Relaxed surfaces of PSi4Ga2AlNi4 (P-42m)

Miller indices refer to the conventional cell with roughly a = 5.4 Å, c = 5.4 Å. A slab's termination, or an adsorbate's site, needn't be the most stable one. Unless it was free, the lattice is the bulk crystal's, which may come from another functional.

A (111) slab (3 Al, 6 Ga, 12 Ni, 3 P and 12 Si atoms), relaxed in RPBE with the first 20 atoms held:
36
Lattice="7.8526 0 0 3.9263 6.8158 0 0 0 22.0034" pbc="T T F"
Si 3.926 0.028 5.841
Si 5.932 3.438 5.791
Si 9.773 3.438 5.791
Al 7.853 0.048 5.88
Ni 3.926 4.419 6.545
Ni 7.853 4.533 6.473
Ni 2.022 1.259 6.577
Ni 5.831 1.259 6.577
Si 7.853 2.329 7.327
Ga 5.891 5.708 7.335
Ga 9.814 5.708 7.335
P 3.926 2.285 7.35
Si 1.963 1.161 8.949
Si 5.889 1.161 8.949
Si 3.926 4.569 8.949
Al 7.853 4.569 8.949
Ni 3.926 2.24 9.649
Ni 7.853 2.183 9.73
Ni 5.84 5.796 9.814
Ni 9.865 5.796 9.814
Si 3.926 0.04 10.57
P 7.853 0.04 10.585
Ga 5.884 3.429 10.585
Ga 9.822 3.429 10.585
Al 3.926 2.278 12.193
Si 7.853 2.32 12.211
Si 5.893 5.671 12.189
Si 9.812 5.671 12.189
Ni 7.853 6.672 12.912
Ni 3.926 6.776 12.862
Ni 5.954 3.51 13.051
Ni 9.751 3.51 13.051
Si 3.926 4.55 13.607
P 7.853 4.545 13.715
Ga 1.972 1.149 13.764
Ga 5.881 1.149 13.764

A (111) slab (3 Al, 6 Ga, 12 Ni, 3 P and 12 Si atoms), relaxed in RPBE with the first 20 atoms held:
36
Lattice="7.8526 0 0 3.9263 6.8158 0 0 0 22.0034" pbc="T T F"
Ga 1.973 1.153 5.761
Ga 5.88 1.153 5.761
P 7.853 4.541 5.804
Si 3.926 4.552 5.913
Ni 5.952 3.512 6.47
Ni 9.753 3.512 6.47
Ni 7.853 6.671 6.6
Ni 3.926 6.78 6.664
Al 3.926 2.281 7.328
Si 7.853 2.325 7.304
Si 5.893 5.672 7.319
Si 9.812 5.672 7.319
Si 3.926 0.03 8.949
P 7.853 0.03 8.949
Ga 5.889 3.438 8.949
Ga 9.816 3.438 8.949
Ni 5.84 5.796 9.69
Ni 9.865 5.796 9.69
Ni 7.853 2.183 9.773
Ni 3.926 2.24 9.854
Si 1.959 1.155 10.604
Si 5.894 1.155 10.604
Si 3.926 4.575 10.586
Al 7.853 4.577 10.566
P 3.926 2.288 12.166
Si 7.853 2.328 12.189
Ga 5.887 5.709 12.179
Ga 9.818 5.709 12.179
Ni 2.022 1.26 12.959
Ni 5.83 1.26 12.959
Ni 3.926 4.421 12.982
Ni 7.853 4.536 13.037
Si 3.926 0.025 13.683
Al 7.853 0.046 13.658
Si 5.935 3.442 13.733
Si 9.771 3.442 13.733

A (111) slab with H added as an adsorbate (3 Al, 6 Ga, 1 H, 12 Ni, 3 P and 12 Si atoms), relaxed in RPBE with the first 20 atoms held:
37
Lattice="7.8526 0 0 3.9263 6.8158 0 0 0 22.0034" pbc="T T F"
Si 3.926 0.028 5.841
Si 5.932 3.438 5.791
Si 9.773 3.438 5.791
Al 7.853 0.048 5.88
Ni 3.926 4.419 6.545
Ni 7.853 4.533 6.473
Ni 2.022 1.259 6.577
Ni 5.831 1.259 6.577
Si 7.853 2.329 7.327
Ga 5.891 5.708 7.335
Ga 9.814 5.708 7.335
P 3.926 2.285 7.35
Si 1.963 1.161 8.949
Si 5.889 1.161 8.949
Si 3.926 4.569 8.949
Al 7.853 4.569 8.949
Ni 3.926 2.24 9.649
Ni 7.853 2.183 9.73
Ni 5.84 5.796 9.814
Ni 9.865 5.796 9.814
P 7.853 0.039 10.509
Si 3.926 0.047 10.574
Ga 5.886 3.43 10.55
Ga 9.819 3.43 10.55
Al 3.926 2.291 12.195
Si 7.853 2.308 12.168
Si 5.895 5.669 12.218
Si 9.81 5.669 12.218
Ni 3.926 6.798 12.746
Ni 7.853 6.686 12.916
Ni 5.977 3.498 12.98
Ni 9.729 3.498 12.98
Si 3.926 4.557 13.591
Ga 1.956 1.15 13.722
Ga 5.897 1.15 13.722
P 7.853 4.543 13.705
H 3.926 4.709 15.093

A (111) slab with H added as an adsorbate (3 Al, 6 Ga, 1 H, 12 Ni, 3 P and 12 Si atoms), relaxed in RPBE with the first 20 atoms held:
37
Lattice="7.8526 0 0 3.9263 6.8158 0 0 0 22.0034" pbc="T T F"
Ga 1.973 1.153 5.761
Ga 5.88 1.153 5.761
P 7.853 4.541 5.804
Si 3.926 4.552 5.913
Ni 5.952 3.512 6.47
Ni 9.753 3.512 6.47
Ni 7.853 6.671 6.6
Ni 3.926 6.78 6.664
Al 3.926 2.281 7.328
Si 7.853 2.325 7.304
Si 5.893 5.672 7.319
Si 9.812 5.672 7.319
Si 3.926 0.03 8.949
P 7.853 0.03 8.949
Ga 5.889 3.438 8.949
Ga 9.816 3.438 8.949
Ni 5.84 5.796 9.69
Ni 9.865 5.796 9.69
Ni 7.853 2.183 9.773
Ni 3.926 2.24 9.854
Si 3.926 4.575 10.53
Si 1.961 1.152 10.551
Si 5.891 1.152 10.551
Al 7.853 4.583 10.587
P 3.926 2.28 12.143
Si 7.852 2.301 12.209
Ga 5.846 5.736 12.204
Ga 9.86 5.736 12.204
Ni 2.032 1.273 12.876
Ni 5.82 1.273 12.875
Ni 3.926 4.397 12.885
Ni 7.853 4.547 13.038
Si 3.926 0.04 13.614
Si 5.924 3.444 13.66
Si 9.782 3.444 13.66
Al 7.852 0.054 13.809
H 7.852 0.074 15.411

A (111) slab with H added as an adsorbate (3 Al, 6 Ga, 1 H, 12 Ni, 3 P and 12 Si atoms), relaxed in RPBE with the first 20 atoms held:
37
Lattice="7.8526 0 0 3.9263 6.8158 0 0 0 22.0034" pbc="T T F"
Ga 1.973 1.153 5.761
Ga 5.88 1.153 5.761
P 7.853 4.541 5.804
Si 3.926 4.552 5.913
Ni 5.952 3.512 6.47
Ni 9.753 3.512 6.47
Ni 7.853 6.671 6.6
Ni 3.926 6.78 6.664
Al 3.926 2.281 7.328
Si 7.853 2.325 7.304
Si 5.893 5.672 7.319
Si 9.812 5.672 7.319
Si 3.926 0.03 8.949
P 7.853 0.03 8.949
Ga 5.889 3.438 8.949
Ga 9.816 3.438 8.949
Ni 5.84 5.796 9.69
Ni 9.865 5.796 9.69
Ni 7.853 2.183 9.773
Ni 3.926 2.24 9.854
Al 7.853 4.577 10.541
Si 1.957 1.155 10.553
Si 5.895 1.155 10.553
Si 3.926 4.576 10.587
P 3.926 2.323 12.201
Si 7.853 2.35 12.152
Ga 5.898 5.727 12.196
Ga 9.808 5.727 12.196
Ni 2.014 1.292 12.875
Ni 5.839 1.292 12.875
Ni 3.926 4.461 12.989
Ni 7.853 4.532 12.981
Si 3.926 0.026 13.641
Al 7.853 0.087 13.602
Si 5.941 3.457 13.704
Si 9.764 3.457 13.704
H 3.926 0.166 15.143

A (111) slab with CO added as an adsorbate (3 Al, 1 C, 6 Ga, 12 Ni, 1 O, 3 P and 12 Si atoms), relaxed in RPBE with the first 20 atoms held:
38
Lattice="7.8526 0 0 3.9263 6.8158 0 0 0 22.0034" pbc="T T F"
Ga 1.973 1.153 5.761
Ga 5.88 1.153 5.761
P 7.853 4.541 5.804
Si 3.926 4.552 5.913
Ni 5.952 3.512 6.47
Ni 9.753 3.512 6.47
Ni 7.853 6.671 6.6
Ni 3.926 6.78 6.664
Al 3.926 2.281 7.328
Si 7.853 2.325 7.304
Si 5.893 5.672 7.319
Si 9.812 5.672 7.319
Si 3.926 0.03 8.949
P 7.853 0.03 8.949
Ga 5.889 3.438 8.949
Ga 9.816 3.438 8.949
Ni 5.84 5.796 9.69
Ni 9.865 5.796 9.69
Ni 7.853 2.183 9.773
Ni 3.926 2.24 9.854
Si 3.926 4.57 10.537
Si 1.964 1.155 10.555
Si 5.888 1.155 10.555
Al 7.853 4.578 10.561
P 3.927 2.291 12.155
Si 7.853 2.331 12.19
Ga 5.889 5.713 12.184
Ga 9.817 5.713 12.184
Ni 2.03 1.267 12.902
Ni 5.823 1.267 12.902
Ni 3.927 4.421 12.917
Ni 7.853 4.538 13.043
Si 3.927 0.03 13.637
Al 7.853 0.042 13.57
Si 5.919 3.444 13.675
Si 9.787 3.444 13.675
C 7.85 0.064 15.611
O 7.846 0.049 16.759

A (111) slab with CO added as an adsorbate (3 Al, 1 C, 6 Ga, 12 Ni, 1 O, 3 P and 12 Si atoms), relaxed in RPBE with the first 20 atoms held:
38
Lattice="7.8526 0 0 3.9263 6.8158 0 0 0 22.0034" pbc="T T F"
Ga 1.973 1.153 5.761
Ga 5.88 1.153 5.761
P 7.853 4.541 5.804
Si 3.926 4.552 5.913
Ni 5.952 3.512 6.47
Ni 9.753 3.512 6.47
Ni 7.853 6.671 6.6
Ni 3.926 6.78 6.664
Al 3.926 2.281 7.328
Si 7.853 2.325 7.304
Si 5.893 5.672 7.319
Si 9.812 5.672 7.319
Si 3.926 0.03 8.949
P 7.853 0.03 8.949
Ga 5.889 3.438 8.949
Ga 9.816 3.438 8.949
Ni 5.84 5.796 9.69
Ni 9.865 5.796 9.69
Ni 7.853 2.183 9.773
Ni 3.926 2.24 9.854
Al 7.853 4.594 10.541
Si 1.964 1.145 10.553
Si 5.888 1.145 10.553
Si 3.926 4.573 10.572
Si 7.853 2.35 12.095
P 3.926 2.386 12.198
Ga 5.86 5.695 12.173
Ga 9.844 5.696 12.174
Ni 2.024 1.27 12.9
Ni 5.828 1.27 12.9
Ni 7.852 4.558 13.011
Ni 3.926 4.501 13.355
Si 3.926 0.043 13.605
Al 7.852 0.158 13.56
Si 6.045 3.377 13.703
Si 9.66 3.377 13.703
C 3.926 4.731 15.121
O 3.925 4.818 16.282

A (111) slab with CO added as an adsorbate (3 Al, 1 C, 6 Ga, 12 Ni, 1 O, 3 P and 12 Si atoms), relaxed in RPBE with the first 20 atoms held:
38
Lattice="7.8526 0 0 3.9263 6.8158 0 0 0 22.0034" pbc="T T F"
Si 3.926 0.028 5.841
Si 5.932 3.438 5.791
Si 9.773 3.438 5.791
Al 7.853 0.048 5.88
Ni 3.926 4.419 6.545
Ni 7.853 4.533 6.473
Ni 2.022 1.259 6.577
Ni 5.831 1.259 6.577
Si 7.853 2.329 7.327
Ga 5.891 5.708 7.335
Ga 9.814 5.708 7.335
P 3.926 2.285 7.35
Si 1.963 1.161 8.949
Si 5.889 1.161 8.949
Si 3.926 4.569 8.949
Al 7.853 4.569 8.949
Ni 3.926 2.24 9.649
Ni 7.853 2.183 9.73
Ni 5.84 5.796 9.814
Ni 9.865 5.796 9.814
Si 3.926 0.032 10.542
Ga 5.894 3.438 10.543
Ga 9.811 3.438 10.542
P 7.853 0.043 10.623
Al 3.927 2.267 12.102
Si 7.852 2.35 12.234
Si 5.881 5.688 12.184
Si 9.826 5.687 12.183
Ni 7.853 6.688 12.878
Ni 5.937 3.528 12.994
Ni 9.768 3.528 12.992
Ni 7.853 0.004 13.057
Si 3.926 4.454 13.616
Ga 2.051 1.214 13.696
Ga 5.803 1.213 13.696
P 7.853 4.553 13.708
C 3.928 6.102 14.816
O 3.929 6.318 15.981
